Relaxed structures: MgSe/CdSe on MgSe(001)

Each layer is strained to the substrate's lattice, and an alloy is one quasirandom cell.

Bulk CdSe, strained in its (001) plane (CdSe), relaxed in r2SCAN+rVV10:
{"group": "I-4m2", "cell": {"a": 4.196, "c": 6.38}, "sites": [["Cd", "2a", 0, 0, 0], ["Se", "2d", 0, 0.5, 0.75]]}

A superlattice of the two layers (6 Cd, 6 Mg and 12 Se atoms), relaxed in r2SCAN:
24
Lattice="4.196 0 0 0 4.196 0 0 0 36.9151" pbc="T T T"
Mg 0 0 0.733
Se 2.098 0 2.213
Mg 2.098 2.098 3.692
Se 0 2.098 5.17
Mg 0 0 6.648
Se 2.098 0 8.125
Mg 2.098 2.098 9.603
Se 0 2.098 11.079
Mg 0 0 12.555
Se 2.098 0 14.031
Mg 2.098 2.098 15.506
Se 0 2.098 16.967
Cd 0 0 18.576
Se 2.098 0 20.175
Cd 2.098 2.098 21.773
Se 0 2.098 23.372
Cd 0 0 24.972
Se 2.098 0 26.571
Cd 2.098 2.098 28.171
Se 0 2.098 29.772
Cd 0 0 31.373
Se 2.098 0 32.973
Cd 2.098 2.098 34.575
Se 0 2.098 36.184
